Relaxed surfaces of Na3SiGa3Se8 (P4/nbm)

Miller indices refer to the conventional cell with roughly a = 7.7 Å, c = 12.4 Å. A slab's termination, or an adsorbate's site, needn't be the most stable one. Unless it was free, the lattice is the bulk crystal's, which may come from another functional.

A (100) slab (12 Ga, 12 Na, 32 Se and 4 Si atoms), relaxed in r2SCAN+rVV10:
60
Lattice="7.6643 0 0 0 12.3588 0 0 0 28.9527" pbc="T T F"
Se 1.227 1.454 7.303
Se 6.212 4.666 7.34
Se 1.453 7.693 7.34
Se 6.437 10.905 7.303
Ga 7.582 3.11 8.517
Ga 0 6.179 8.543
Ga 0.083 9.249 8.517
Si 0 0 8.563
Na 3.707 2.539 8.862
Na 3.957 9.819 8.862
Na 3.832 6.179 8.971
Se 6.373 1.438 9.821
Se 1.292 10.921 9.821
Se 1.315 4.569 9.852
Se 6.35 7.79 9.852
Se 2.538 1.429 11.339
Se 5.147 4.598 11.263
Se 2.517 7.76 11.263
Se 5.126 10.93 11.339
Na 7.578 2.512 12.457
Na 0 6.179 12.461
Na 0.087 9.847 12.457
Si 3.832 0 12.585
Ga 3.79 3.111 12.574
Ga 3.832 6.179 12.579
Ga 3.875 9.247 12.574
Se 5.064 1.472 13.836
Se 2.601 10.887 13.836
Se 2.464 4.633 13.853
Se 5.2 7.726 13.853
Se 1.232 1.472 15.116
Se 6.297 4.633 15.099
Se 1.368 7.726 15.099
Se 6.433 10.887 15.116
Si 0 0 16.367
Ga 7.622 3.111 16.379
Ga 0 6.179 16.374
Ga 0.042 9.247 16.379
Na 3.746 2.512 16.496
Na 3.832 6.179 16.492
Na 3.919 9.847 16.496
Se 6.371 1.429 17.613
Se 1.294 10.93 17.613
Se 1.315 4.598 17.689
Se 6.35 7.76 17.689
Se 2.54 1.438 19.132
Se 5.147 4.569 19.1
Se 2.518 7.79 19.1
Se 5.124 10.921 19.132
Na 0 6.179 19.982
Na 7.539 2.539 20.091
Na 0.125 9.819 20.091
Si 3.832 0 20.389
Ga 3.749 3.11 20.435
Ga 3.832 6.179 20.41
Ga 3.915 9.249 20.435
Se 5.059 1.454 21.649
Se 2.379 4.666 21.613
Se 5.285 7.693 21.613
Se 2.605 10.905 21.649

A (312) slab (30 Ga, 30 Na, 80 Se and 10 Si atoms), relaxed in r2SCAN+rVV10 with the first 56 atoms held:
150
Lattice="16.4385 0 0 2.1448 19.5732 0 0 0 26.5382" pbc="T T F"
Se 14.754 2.239 11.147
Na 9.069 0.621 11.207
Se 12.409 5.497 11.219
Na 1.922 10.407 11.207
Se 13.341 15.28 11.221
Se 15.744 12.015 11.261
Se 6.378 14.225 11.923
Se 5.282 4.323 12
Se 2.879 7.587 11.96
Se 4.033 17.483 11.995
Ga 7.7 4.122 12.133
Ga 15.886 4.098 12.149
Na 8.219 9.003 12.141
Ga 8.739 13.885 12.149
Ga 16.991 13.909 12.133
Na 17.511 18.79 12.141
Se 4.268 0.633 12.322
Se 1.865 3.898 12.282
Se 5.258 10.31 12.287
Se 2.914 13.569 12.359
Se 9.986 15.778 13.021
Se 11.176 2.723 13.063
Se 8.832 5.981 13.135
Na 14.516 7.6 13.074
Se 12.389 12.514 13.061
Na 7.369 17.386 13.074
Si 5.36 2.414 13.269
Ga 13.579 2.414 13.269
Ga 6.433 12.2 13.269
Si 14.652 12.2 13.269
Se 11.18 8.633 13.403
Se 7.623 2.1 13.478
Na 5.496 7.014 13.464
Se 8.836 11.891 13.475
Na 14.787 16.801 13.464
Se 12.171 18.409 13.517
Se 0.66 1.046 14.179
Se 15.744 13.981 14.216
Se 14.754 4.304 14.251
Se 1.709 10.717 14.256
Ga 3.021 0.705 14.405
Ga 11.273 0.73 14.389
Na 11.793 5.611 14.397
Ga 4.126 10.516 14.389
Ga 12.312 10.492 14.405
Na 4.646 15.397 14.397
Se 14.73 10.292 14.539
Se 18.123 16.704 14.544
Se 13.634 0.389 14.616
Se 17.133 7.027 14.578
Se 4.268 2.599 15.278
Na 1.651 4.207 15.331
Se 7.602 9.117 15.32
Na 10.943 13.994 15.331
Se 8.816 18.908 15.317
Se 5.258 12.375 15.392
Se 13.181 1.476 7.443
Se 14.263 11.23 7.488
Se 13.521 7.469 7.719
Se 14.619 16.976 7.746
Se 0.656 3.076 7.992
Na 15.973 5.683 7.998
Ga 16.571 11.3 8.007
Na 17.644 16.116 7.96
Ga 15.441 1.564 8.064
Se 1.456 13.08 8.283
Se 5.208 19.41 8.535
Se 3.877 9.697 8.618
Si 14.499 9.273 8.683
Ga 15.578 18.993 8.682
Se 16.804 9.064 8.769
Se 4.054 15.415 8.875
Se 17.996 18.912 8.924
Se 2.816 5.657 8.966
Na 7.238 14.217 9.032
Na 5.932 4.23 9.137
Na 15.068 14.087 9.098
Se 6.656 1.219 9.191
Ga 6.167 9.57 9.232
Si 7.282 19.307 9.326
Se 7.616 11.284 9.399
Se 10.978 17.441 9.647
Se 9.939 7.853 9.66
Ga 12.288 7.467 9.836
Ga 3.998 7.599 9.802
Ga 13.385 17.245 9.782
Ga 5.082 17.342 9.848
Na 12.051 2.768 9.974
Se 8.859 3.909 10.032
Se 6.391 7.311 9.965
Na 4.494 12.417 10.031
Se 10.007 13.806 10.053
Se 7.543 17.202 10.061
Na 1.522 1.621 10.397
Se 13.48 9.406 10.726
Na 10.755 10.866 10.828
Se 14.386 19.17 10.806
Se 15.976 6.167 10.863
Se 16.922 15.968 10.9
Si 1.799 5.815 11.013
Ga 9.994 5.854 10.995
Ga 2.893 15.583 11.034
Si 11.079 15.616 10.995
Si 1.774 8.799 15.525
Ga 10.018 8.76 15.544
Ga 2.825 18.604 15.504
Si 11.078 18.572 15.543
Se 5.235 18.22 15.639
Na 9.257 3.748 15.711
Se 4.036 8.447 15.676
Se 7.77 15.017 15.732
Se 6.532 5.208 15.813
Na 2.051 12.993 16.141
Se 10.005 0.809 16.485
Na 15.518 2.197 16.507
Se 11.153 10.705 16.506
Se 14.614 16.986 16.477
Se 13.621 7.304 16.573
Na 7.961 11.846 16.564
Ga 16.014 7.015 16.736
Ga 7.724 7.148 16.702
Ga 17.075 16.846 16.69
Ga 8.771 16.942 16.756
Se 10.073 6.762 16.879
Se 11.179 16.747 16.892
Se 12.396 3.33 17.14
Si 14.875 14.881 17.212
Ga 13.845 5.044 17.306
Se 13.356 13.395 17.348
Na 4.944 0.527 17.44
Na 14.08 10.384 17.401
Na 12.774 0.398 17.506
Se 17.196 8.957 17.572
Se 4.16 15.275 17.614
Se 18.102 18.772 17.663
Se 3.208 5.55 17.769
Se 16.135 4.917 17.92
Si 5.513 5.341 17.856
Ga 6.579 15.194 17.856
Se 16.949 14.777 18.003
Se 2.118 1.534 18.255
Ga 3.441 3.314 18.531
Na 4.039 8.931 18.54
Se 2.918 11.538 18.546
Ga 4.571 13.05 18.474
Na 4.513 18.072 18.578
Se 6.491 7.145 18.819
Se 7.538 17.212 18.792
Se 5.749 3.384 19.05
Se 6.831 13.138 19.095

A (110) slab (12 Ga, 12 Na, 32 Se and 4 Si atoms), relaxed in r2SCAN+rVV10:
60
Lattice="10.839 0 0 0 12.3588 0 0 0 25.659" pbc="T T F"
Na 5.501 3.151 7.995
Na 0 6.179 7.96
Na 5.338 9.208 7.995
Se 8.112 4.701 8.2
Se 2.727 7.658 8.2
Se 2.811 1.492 8.301
Se 8.028 10.867 8.301
Se 9.922 1.418 9.892
Se 0.917 10.94 9.892
Si 2.703 0.002 10.041
Ga 8.233 3.113 10.038
Ga 2.606 9.246 10.038
Si 8.136 12.357 10.041
Se 6.396 1.484 10.144
Ga 2.721 3.076 10.144
Ga 2.767 6.184 10.143
Ga 8.072 6.174 10.143
Ga 8.118 9.283 10.144
Se 4.443 10.875 10.144
Se 0.9 4.617 10.169
Se 9.939 7.742 10.169
Se 4.579 4.599 10.27
Se 6.26 7.76 10.27
Se 2.66 1.397 11.873
Se 8.176 4.571 11.943
Se 2.663 7.788 11.943
Se 8.179 10.961 11.873
Na 10.777 2.46 12.732
Na 0.062 9.899 12.732
Na 0 6.179 12.751
Na 5.357 2.46 12.927
Na 5.42 6.179 12.908
Na 5.482 9.899 12.927
Se 2.756 4.571 13.716
Se 8.083 7.788 13.716
Se 8.079 1.397 13.786
Se 2.76 10.961 13.786
Se 9.998 4.599 15.389
Se 0.841 7.76 15.389
Se 0.977 1.484 15.515
Ga 8.14 3.076 15.515
Se 6.319 4.617 15.49
Ga 2.653 6.174 15.516
Ga 8.186 6.184 15.516
Se 4.52 7.742 15.49
Ga 2.699 9.283 15.515
Se 9.862 10.875 15.515
Si 8.122 0.002 15.618
Ga 2.814 3.113 15.622
Ga 8.025 9.246 15.622
Si 2.717 12.357 15.618
Se 4.502 1.418 15.767
Se 6.337 10.94 15.767
Se 8.231 1.492 17.358
Se 2.608 10.867 17.358
Se 2.692 4.701 17.459
Se 8.147 7.658 17.459
Na 0.081 3.151 17.664
Na 5.42 6.179 17.699
Na 10.758 9.208 17.664

A (212) slab (24 Ga, 24 Na, 64 Se and 8 Si atoms), relaxed in r2SCAN+rVV10 with the first 58 atoms held:
120
Lattice="14.5425 0 0 -4.0394 16.6552 0 0 0 25.8279" pbc="T T F"
Na 1.212 3.821 10.666
Si 8.483 3.821 10.666
Ga 3.819 7.98 10.655
Ga -0.807 12.149 10.666
Ga 9.108 16.317 10.677
Se 10.38 2.548 10.88
Se 1.215 10.819 10.908
Se -3.46 14.976 10.891
Na 2.271 16.422 10.924
Se 5.89 6.75 10.969
Se 7.037 15.237 11.345
Se 3.234 1.391 11.376
Se 6.587 2.784 11.434
Se 13.102 5.548 11.359
Se 8.36 9.659 11.397
Se 1.845 6.895 11.471
Se 11.713 11.052 11.455
Se 3.871 13.861 11.486
Se 13.732 1.623 11.922
Se 9.057 5.693 11.862
Na 8.637 12.675 11.906
Se -0.175 14.122 11.939
Se 4.567 9.894 11.951
Ga 1.212 0.294 12.165
Ga 11.128 4.462 12.175
Na -0.807 8.622 12.165
Si 6.464 8.622 12.165
Ga 1.8 12.781 12.154
Na 4.291 4.568 12.423
Na 10.656 0.821 13.405
Ga 3.819 0.926 13.653
Ga -0.807 5.095 13.663
Ga 9.108 9.263 13.674
Na -2.827 13.422 13.663
Si 4.444 13.422 13.663
Se 1.215 3.765 13.905
Se 11.082 7.922 13.889
Na 2.271 9.368 13.922
Se 6.34 12.149 13.877
Se 1.851 16.351 13.966
Se 7.037 8.183 14.342
Se 8.36 2.605 14.394
Se -0.805 10.992 14.373
Se 2.548 12.385 14.431
Se 9.063 15.149 14.357
Se 11.713 3.998 14.452
Se 3.871 6.807 14.483
Se -2.194 16.496 14.469
Se 4.567 2.84 14.948
Na 8.637 5.622 14.903
Se -0.175 7.068 14.936
Se 9.693 11.224 14.92
Se 5.017 15.294 14.859
Si 6.464 1.568 15.162
Na 13.735 1.568 15.162
Ga 1.8 5.727 15.151
Ga 11.715 9.895 15.162
Ga 7.089 14.064 15.173
Se 0.701 5.26 7.921
Se 11.124 5.479 7.918
Se 10.393 9.465 7.886
Se 6.512 9.792 7.891
Se 5.991 13.729 7.937
Na 10.854 15.023 7.909
Se 5.34 1.02 7.996
Na 1.008 10.789 7.952
Se 1.222 1.172 8.092
Ga -1.372 6.357 8.089
Na 5.943 6.739 8.061
Ga 3.845 14.725 8.128
Ga 3.255 2.127 8.195
Se 1.885 13.664 8.216
Si 8.477 10.512 8.284
Se -1.454 12.613 8.336
Se 12.415 0.018 8.362
Se 3.268 8.458 8.36
Se 7.946 4.245 8.48
Se 8.621 0.203 8.848
Na 12.54 3.082 8.803
Se 3.904 4.331 8.85
Se -0.764 8.541 8.871
Se 9.042 12.592 8.908
Ga 5.945 3.07 9.107
Ga 1.291 7.256 9.114
Ga 11.199 11.407 9.147
Si 6.493 15.621 9.138
Na -0.634 15.595 9.29
Na 4.378 11.536 9.438
Na 10.634 7.417 10.075
Na 0.274 14.627 15.753
Na 6.53 10.508 16.39
Na 11.542 6.449 16.538
Ga 9.002 2.319 16.72
Si 4.414 6.423 16.69
Ga -0.291 10.636 16.681
Ga 9.617 14.788 16.713
Se 1.866 9.451 16.92
Se 11.043 1.058 16.978
Na 2.407 2.307 17.025
Se 6.327 5.185 16.98
Se -2.871 13.503 16.957
Se 7.001 1.144 17.348
Se 2.533 5.371 17.466
Se -2.18 9.431 17.492
Si 2.43 11.531 17.544
Se 7.64 13.586 17.468
Ga 11.692 3.262 17.633
Se 9.023 8.379 17.612
Se -0.818 4.216 17.736
Ga 7.063 7.318 17.7
Ga -2.263 15.687 17.739
Se 9.607 4.368 17.832
Na 4.965 15.305 17.767
Se 14.246 0.128 17.907
Na 0.054 7.021 17.919
Se 4.917 8.315 17.891
Na 9.9 11.254 17.876
Se 4.396 12.252 17.937
Se 0.514 12.579 17.942
Se -0.216 16.564 17.91

A (103) slab (18 Ga, 18 Na, 48 Se and 6 Si atoms), relaxed in r2SCAN+rVV10 with the first 36 atoms held:
90
Lattice="7.6643 0 0 0 26.104 0 0 0 25.667" pbc="T T F"
Se 1.255 17.771 10.798
Se 2.514 4.826 10.864
Ga 0 7.753 11
Ga 3.832 20.826 11.039
Se 2.577 10.809 11.241
Se 1.318 23.754 11.174
Na 3.832 8.016 11.489
Se 5.15 22.7 11.741
Se 6.409 9.644 11.867
Si 3.832 12.602 11.926
Ga 0 25.654 11.926
Na 3.832 25.654 11.926
Se 6.409 15.56 11.986
Se 5.15 2.504 12.112
Na 3.832 17.188 12.364
Se 2.577 14.396 12.612
Se 1.318 1.451 12.678
Ga 3.832 4.378 12.814
Ga 0 17.451 12.853
Se 2.514 20.378 12.989
Se 1.255 7.433 13.055
Na 0 4.641 13.303
Se 6.346 19.325 13.555
Se 5.087 6.269 13.681
Si 0 9.227 13.741
Na 0 22.279 13.741
Ga 3.832 22.279 13.741
Se 5.087 12.185 13.8
Se 6.346 25.233 13.926
Na 0 13.813 14.178
Se 1.255 11.02 14.426
Se 2.514 24.179 14.493
Ga 0 1.002 14.628
Ga 3.832 14.075 14.667
Se 1.318 17.003 14.803
Se 2.577 4.058 14.869
Se 2.673 17.905 7.108
Se 0.752 4.288 7.164
Ga 2.595 2.988 7.711
Se 4.802 3.687 7.938
Se 6.469 22.329 8.001
Se 6.442 16.532 8.24
Na 4.332 6.624 8.392
Se 5.393 9.348 8.358
Na 7.53 19.36 8.485
Na 3.736 15.545 8.613
Si 3.379 19.193 8.623
Na 4.081 23.658 8.931
Ga 0.821 5.749 9.044
Se 2.426 21.164 9.032
Se 1.51 8.011 9.074
Se 2.398 1.185 9.201
Ga 4.251 10.857 9.521
Se 1.34 14.173 9.479
Ga 7.247 23.732 9.559
Na 0.009 11.627 9.774
Se 5.064 13.037 10.035
Si 0.018 15.898 9.954
Se 6.236 25.902 9.954
Na 7.545 2.507 10.124
Ga 3.913 2.896 10.114
Se 5.003 18.908 10.148
Se 6.479 5.753 10.349
Se 5.017 16.076 15.318
Se 6.494 2.921 15.519
Na 3.951 19.321 15.543
Se 6.433 8.792 15.632
Ga 7.583 18.933 15.553
Si 3.814 5.931 15.713
Se 5.26 22.03 15.713
Na 3.824 10.202 15.893
Ga 7.245 10.972 16.146
Ga 4.25 24.201 16.108
Se 2.492 7.656 16.188
Se 1.434 20.644 16.466
Se 1.406 0.665 16.635
Se 2.322 13.818 16.593
Ga 3.011 16.08 16.623
Na 7.415 24.275 16.736
Si 0.454 2.636 17.044
Na 0.097 6.284 17.054
Na 3.967 2.469 17.182
Se 6.103 12.48 17.309
Na 7.164 15.205 17.275
Se 5.055 5.297 17.427
Se 6.694 18.142 17.729
Se 5.027 25.604 17.666
Ga 1.238 18.841 17.956
Se 3.08 17.541 18.503
Se 1.159 3.923 18.559

A (111) slab (18 Ga, 18 Na, 48 Se and 6 Si atoms), relaxed in r2SCAN+rVV10 with the first 38 atoms held:
90
Lattice="10.839 0 0 5.4195 13.4949 0 0 0 29.7098" pbc="T T F"
Se 6.265 0.964 11.746
Se 9.993 0.964 11.746
Se 13.549 10.848 12.101
Ga 2.71 2.395 12.373
Ga 8.129 2.395 12.373
Se 13.549 7.436 12.646
Se 4.574 3.825 13.001
Se 11.685 3.825 13.001
Na 5.42 11.483 13.4
Na 10.839 11.483 13.4
Se 2.71 0.215 13.453
Ga 2.71 5.204 13.605
Ga 8.129 5.204 13.605
Se 8.129 10.097 13.813
Se 6.354 6.723 14.271
Se 9.904 6.723 14.271
Se 8.129 3.076 14.708
Na 5.42 1.306 14.855
Na 10.839 1.306 14.855
Si 8.129 8.054 14.855
Si 13.549 8.054 14.855
Se 13.549 13.031 15.002
Se 4.485 9.384 15.438
Se 11.774 9.384 15.438
Se 2.71 6.01 15.897
Ga 8.129 10.904 16.105
Ga 13.549 10.904 16.105
Se 2.71 2.397 16.257
Na 5.42 4.624 16.31
Na 10.839 4.624 16.31
Se 6.265 12.282 16.709
Se 9.993 12.282 16.709
Se 8.129 8.672 17.064
Ga 2.71 0.218 17.337
Ga 8.129 0.218 17.337
Se 8.129 5.259 17.609
Se 6.265 1.649 17.964
Se 9.993 1.649 17.964
Se 8.129 9.674 7.624
Ga 8.129 4.501 8.081
Se 6.277 5.97 8.079
Se 9.981 5.97 8.079
Se 8.129 2.24 8.235
Ga 8.129 7.448 8.546
Se 13.549 12.267 8.82
Na 5.678 0.443 8.858
Na 10.581 0.443 8.858
Ga 13.549 7.347 9.169
Se 4.48 8.929 9.218
Se 11.778 8.929 9.218
Se 2.71 5.177 9.68
Si 8.129 10.245 9.797
Si 13.549 10.231 9.869
Se 2.71 1.72 10.003
Na 5.35 3.77 10.066
Na 10.908 3.77 10.066
Se 6.359 11.593 10.434
Se 9.9 11.593 10.434
Se 8.129 8.23 10.885
Ga 8.129 13.081 11.131
Ga 13.549 13.065 11.135
Se 8.129 4.561 11.307
Na 5.451 7.007 11.353
Na 10.808 7.007 11.353
Na 5.388 9.101 18.357
Na 10.87 9.101 18.357
Se 13.549 11.546 18.403
Ga 2.71 3.026 18.579
Ga 8.129 3.042 18.575
Se 13.549 7.878 18.825
Se 4.48 4.514 19.276
Se 11.778 4.514 19.276
Na 5.489 12.338 19.644
Na 10.77 12.338 19.644
Se 2.71 0.893 19.707
Si 8.129 5.877 19.841
Si 2.71 5.862 19.913
Se 8.129 10.931 20.03
Se 6.359 7.179 20.492
Se 9.9 7.179 20.492
Ga 8.129 8.76 20.541
Na 5.678 2.169 20.852
Na 10.581 2.169 20.852
Se 8.129 3.84 20.89
Ga 13.549 8.659 21.164
Se 8.129 0.373 21.475
Se 4.562 10.137 21.63
Se 11.697 10.137 21.63
Ga 13.549 11.607 21.629
Se 2.71 6.434 22.086

A (313) slab (30 Ga, 30 Na, 80 Se and 10 Si atoms), relaxed in r2SCAN+rVV10 with the first 62 atoms held:
150
Lattice="14.5425 0 0 -4.0394 23.8978 0 0 0 26.2869" pbc="T T F"
Se 5.254 0.426 11.128
Ga 3.232 1.775 11.054
Ga 1.212 13.724 11.054
Se 1.845 20.36 11.195
Se 9.057 19.118 11.431
Se 8.36 23.112 11.467
Se 0.579 4.552 11.633
Ga 13.148 5.909 11.588
Ga 11.128 17.858 11.588
Se 1.21 0.588 11.699
Na 6.311 5.983 11.847
Na 4.291 17.932 11.847
Se 4.567 23.276 12.046
Se 7.91 3.371 12.083
Se 11.077 4.754 12.115
Na 1.212 10.037 12.099
Si 8.483 10.037 12.099
Na -0.807 21.986 12.099
Si 6.464 21.986 12.099
Se 10.38 8.748 12.152
Na 12.676 2.143 12.351
Na 10.656 14.091 12.351
Se 3.234 7.537 12.498
Ga 5.839 2.216 12.61
Se 3.865 3.573 12.565
Ga 3.819 14.165 12.61
Se 6.587 8.912 12.73
Se 5.89 12.905 12.767
Se -1.44 11.663 13.003
Ga 1.212 6.35 13.143
Se -0.81 7.699 13.07
Ga -0.807 18.299 13.143
Se 1.215 16.95 13.217
Se 1.845 12.986 13.284
Se 9.057 11.744 13.52
Se 8.36 15.737 13.556
Ga 11.128 10.484 13.677
Se -3.46 21.076 13.722
Ga 9.108 22.433 13.677
Se -2.83 17.112 13.788
Na 4.291 10.558 13.936
Na 2.271 22.506 13.936
Se 4.567 15.901 14.135
Se 10.38 1.373 14.241
Na 1.212 2.663 14.188
Si 8.483 2.663 14.188
Na -0.807 14.612 14.188
Si 6.464 14.612 14.188
Se 3.871 19.895 14.172
Se 7.037 21.278 14.204
Na 10.656 6.717 14.44
Na 8.637 18.666 14.44
Se 3.234 0.163 14.587
Ga 3.819 6.791 14.699
Ga 1.8 18.74 14.699
Se -0.175 20.097 14.654
Se 6.587 1.537 14.819
Se 5.89 5.531 14.856
Se 13.102 4.289 15.092
Se 13.732 0.325 15.159
Ga -0.807 10.925 15.232
Ga -2.827 22.874 15.232
Se 0.469 19.111 7.622
Se 10.931 19.383 7.628
Se 10.382 23.482 7.877
Ga -1.589 20.291 7.995
Se 6.562 23.701 8.011
Na 5.098 0.764 8.205
Se 3.157 22.275 8.255
Si 12.52 0.62 8.37
Se 10.034 3.728 8.535
Na -2.005 17.17 8.487
Na 0.345 4.998 8.674
Se 2.601 2.531 8.799
Se 5.913 3.625 8.8
Ga 7.88 4.669 8.864
Ga 1.205 21.032 8.919
Se -0.832 22.35 8.867
Se 5.314 7.602 9.098
Na 8.974 21.078 9.058
Se 1.189 7.764 9.244
Se 13.119 2.532 9.378
Se 12.404 6.601 9.357
Ga 3.228 8.676 9.442
Ga 0.702 1.252 9.468
Se 0.596 11.889 9.608
Na 8.549 1.331 9.779
Se 10.991 12.188 9.795
Se 8.61 6.696 9.858
Na 5.935 13.38 9.913
Si 10.529 5.441 9.982
Se 7.918 10.729 9.996
Ga -1.467 12.949 9.97
Na 3.443 5.299 10.098
Na 12.453 9.649 10.148
Se 6.44 16.464 10.103
Se 10.275 16.017 10.161
Na 1.089 17.513 10.237
Ga 5.909 9.502 10.435
Se 3.876 10.785 10.37
Se 3.219 14.96 10.417
Ga 3.809 21.587 10.445
Si 8.393 17.116 10.645
Se 5.912 20.342 10.605
Se -0.813 15.091 10.86
Se -1.47 19.037 10.944
Se 1.875 5.612 15.343
Se 1.218 9.558 15.427
Si 6.554 7.533 15.642
Se 9.036 4.307 15.681
Ga 11.138 3.062 15.842
Se 11.728 9.689 15.87
Se 11.071 13.864 15.917
Ga 9.038 15.147 15.852
Na -0.684 7.136 16.05
Se 4.673 8.632 16.126
Na 2.494 15 16.139
Se 8.507 8.184 16.183
Na -3.039 19.35 16.189
Ga 1.871 11.7 16.317
Se 7.029 13.92 16.291
Si 4.418 19.208 16.305
Na 9.012 11.269 16.374
Se 6.337 17.953 16.429
Se 3.956 12.461 16.491
Na 6.398 23.318 16.508
Se -0.192 12.76 16.679
Ga 11.719 15.973 16.845
Ga -0.297 23.397 16.819
Se 2.543 18.048 16.93
Se 1.828 22.117 16.909
Se -0.784 16.885 17.043
Na 5.973 3.571 17.229
Se 9.633 17.047 17.189
Se 1.237 2.299 17.42
Ga 13.742 3.617 17.368
Ga 7.067 19.98 17.423
Se 9.035 21.024 17.487
Se -2.197 22.118 17.488
Na 0.06 19.651 17.613
Na 2.41 7.479 17.8
Se 4.913 20.921 17.752
Si 6.466 0.131 17.917
Se 11.79 2.374 18.032
Na 9.849 23.885 18.082
Se 8.385 0.948 18.276
Ga 1.994 4.358 18.292
Se 4.565 1.167 18.41
Se 4.016 5.266 18.659
Se -0.064 5.538 18.664

A (101) slab (12 Ga, 12 Na, 32 Se and 4 Si atoms), relaxed in r2SCAN+rVV10 with the first 25 atoms held:
60
Lattice="7.6643 0 0 0 14.5425 0 0 0 26.8345" pbc="T T F"
Ga 0 0.625 10.993
Ga 3.832 7.859 10.97
Se 6.409 13.096 11.186
Se 5.15 5.884 11.297
Na 0 8.33 11.263
Se 1.318 5.254 12.313
Se 2.577 12.399 12.309
Ga 0 3.232 12.61
Na 3.832 3.232 12.61
Si 3.832 10.503 12.61
Se 1.318 1.21 12.907
Se 2.577 8.607 12.911
Se 5.15 0.579 13.924
Se 6.409 7.91 14.035
Na 0 12.676 13.958
Ga 0 5.839 14.227
Ga 3.832 13.148 14.25
Se 5.087 11.077 14.443
Na 3.832 6.311 14.519
Se 6.346 3.865 14.554
Se 2.514 3.234 15.57
Se 1.255 10.38 15.566
Na 0 1.212 15.867
Ga 3.832 1.212 15.867
Si 0 8.483 15.867
Se 5.261 4.628 7.429
Se 4.868 0.557 7.547
Se 6.351 11.962 7.504
Na 7.296 2.107 7.842
Se 6.425 7.864 7.832
Ga 4.154 2.621 8.024
Na 4.029 9.616 8.029
Ga 7.317 9.878 8.099
Se 1.213 14.457 8.984
Se 2.486 7.326 9.056
Ga 3.866 5.343 9.267
Si 7.627 12.578 9.303
Na 7.567 5.434 9.411
Se 2.414 3.373 9.453
Se 1.329 10.718 9.555
Na 3.913 14.33 10.215
Se 6.321 2.593 10.698
Se 5.11 9.92 10.799
Se 2.456 13.762 16.096
Se 1.255 6.579 16.164
Na 3.827 10.216 17.151
Se 5.008 5.848 17.31
Se 6.264 12.964 17.297
Ga 3.748 3.741 17.566
Ga 0.052 11.029 17.61
Na 0.01 4.007 17.686
Se 5.146 1.83 17.815
Se 6.509 8.956 17.772
Si 3.368 6.498 18.711
Ga 0.345 13.804 18.68
Se 1.113 1.356 18.93
Na 3.551 14.129 18.863
Se 2.86 8.447 19.334
Se 2.454 4.599 19.449
Se 1.424 11.828 19.412
